Relaxed crystal structures

Pt7Sn3 (C2/m), relaxed in r2SCAN:
{"group": "C2/m", "cell": {"a": 15.632, "b": 3.942, "c": 5.58, "beta": 99.9}, "sites": [["Pt", "2a", 0, 0, 0], ["Pt", "4i", 0.2077, 0, 0.6487], ["Pt", "4i", 0.4055, 0, 0.207], ["Pt", "4i", 0.4037, 0, 0.7017], ["Sn", "2c", 0, 0, 0.5], ["Sn", "4i", 0.1879, 0, 0.1281]]}

PtAlSn (F-43m), relaxed in PBEsol:
{"group": "F-43m", "cell": {"a": 6.155}, "sites": [["Al", "4b", 0.5, 0.5, 0.5], ["Sn", "4a", 0, 0, 0], ["Pt", "4c", 0.25, 0.25, 0.25]]}

MgPt2Sn3 (P-4m2), relaxed in r2SCAN:
{"group": "P-4m2", "cell": {"a": 4.506, "c": 6.392}, "sites": [["Mg", "1a", 0, 0, 0], ["Sn", "1b", 0.5, 0.5, 0], ["Sn", "1c", 0.5, 0.5, 0.5], ["Sn", "1d", 0, 0, 0.5], ["Pt", "2g", 0, 0.5, 0.2494]]}

MgPt4Sn7 (P-43m), relaxed in r2SCAN:
{"group": "P-43m", "cell": {"a": 6.423}, "sites": [["Mg", "1a", 0, 0, 0], ["Sn", "1b", 0.5, 0.5, 0.5], ["Sn", "3c", 0, 0.5, 0.5], ["Sn", "3d", 0.5, 0, 0], ["Pt", "4e", 0.2486, 0.2486, 0.2486]]}

LiPt4Sn7 (P-43m), relaxed in r2SCAN:
{"group": "P-43m", "cell": {"a": 6.401}, "sites": [["Li", "1a", 0, 0, 0], ["Sn", "1b", 0.5, 0.5, 0.5], ["Sn", "3c", 0, 0.5, 0.5], ["Sn", "3d", 0.5, 0, 0], ["Pt", "4e", 0.2509, 0.2509, 0.2509]]}

MgPt2Sn3 (Pn-3m), relaxed in r2SCAN:
{"group": "Pn-3m", "origin": 1, "cell": {"a": 6.361}, "sites": [["Mg", "2a", 0, 0, 0], ["Pt", "4b", 0.25, 0.25, 0.25], ["Sn", "6d", 0, 0.5, 0.5]]}

MgPt2Sn3 (P42/mcm), relaxed in r2SCAN:
{"group": "P4_2/mcm", "cell": {"a": 6.356, "c": 6.456}, "sites": [["Mg", "2b", 0, 0, 0.25], ["Sn", "2d", 0.5, 0.5, 0.25], ["Sn", "4e", 0, 0.5, 0.25], ["Pt", "4i", 0.2501, 0.2501, 0]]}

MgPt4Sn7 (I-42m), relaxed in PBEsol:
{"group": "I-42m", "cell": {"a": 6.4, "c": 12.808}, "sites": [["Mg", "2a", 0, 0, 0], ["Sn", "2b", 0, 0, 0.5], ["Sn", "4d", 0, 0.5, 0.25], ["Sn", "4c", 0, 0.5, 0], ["Sn", "4e", 0, 0, 0.2429], ["Pt", "8i", 0.2532, 0.2532, 0.124]]}

MgPt3Sn5 (Imm2), relaxed in PBEsol:
{"group": "Imm2", "cell": {"a": 4.505, "b": 13.551, "c": 6.398}, "sites": [["Mg", "2a", 0, 0, 0], ["Sn", "4d", 0, 0.3308, 0.0045], ["Sn", "2a", 0, 0, 0.4969], ["Sn", "4d", 0, 0.3422, 0.5073], ["Pt", "4d", 0, 0.1687, 0.2566], ["Pt", "2b", 0, 0.5, 0.245]]}

CaPt2Sn3 (Pn-3m), relaxed in PBEsol:
{"group": "Pn-3m", "origin": 1, "cell": {"a": 6.477}, "sites": [["Ca", "2a", 0, 0, 0], ["Pt", "4b", 0.25, 0.25, 0.25], ["Sn", "6d", 0, 0.5, 0.5]]}

MgPt2Sn3 (I-42d), relaxed in PBEsol:
{"group": "I-42d", "cell": {"a": 6.362, "c": 12.687}, "sites": [["Mg", "4a", 0, 0, 0], ["Sn", "4b", 0, 0, 0.5], ["Sn", "8c", 0, 0, 0.2429], ["Pt", "8d", 0.2567, 0.25, 0.125]]}

MgPt3Sn5 (Imm2), relaxed in r2SCAN:
{"group": "Imm2", "cell": {"a": 4.514, "b": 13.61, "c": 6.416}, "sites": [["Mg", "2a", 0, 0, 0], ["Sn", "4d", 0, 0.3307, 0.0049], ["Sn", "2a", 0, 0, 0.4966], ["Sn", "4d", 0, 0.3425, 0.5073], ["Pt", "4d", 0, 0.1686, 0.2566], ["Pt", "2b", 0, 0.5, 0.2453]]}
